Relaxed structures from a DFT study of gaseous Ga(SiH3); name: (silyl)gallium

They can include metastable forms and fragments. An ion may have rearranged or come apart. Learned potentials proposed many of the starting structures.

The neutral form of Ga(SiH3) (1 Ga, 3 H and 1 Si atoms, singlet), relaxed in ωB97X-D3(BJ):
5
pbc="F F F"
Ga 0.828 -1.368 1.766
Si -0.057 0.094 -0.12
H 0.014 1.553 0.196
H 0.703 -0.091 -1.394
H -1.488 -0.189 -0.448

The cation of Ga(SiH3) (1 Ga, 3 H and 1 Si atoms, charge +1, doublet), relaxed in ωB97X-D3(BJ):
5
pbc="F F F"
Ga 1.686 1.448 0.485
Si -0.257 -0.221 -0.074
H 0.322 -0.982 -1.196
H -1.355 0.704 -0.416
H -0.396 -0.95 1.201

The anion of Ga(SiH3) (1 Ga, 3 H and 1 Si atoms, charge -1, doublet), relaxed in ωB97X-D3(BJ):
5
pbc="F F F"
Ga 0.931 -1.439 1.742
Si -0.086 0.084 -0.025
H -0.04 1.595 0.097
H 0.702 -0.137 -1.3
H -1.508 -0.103 -0.514
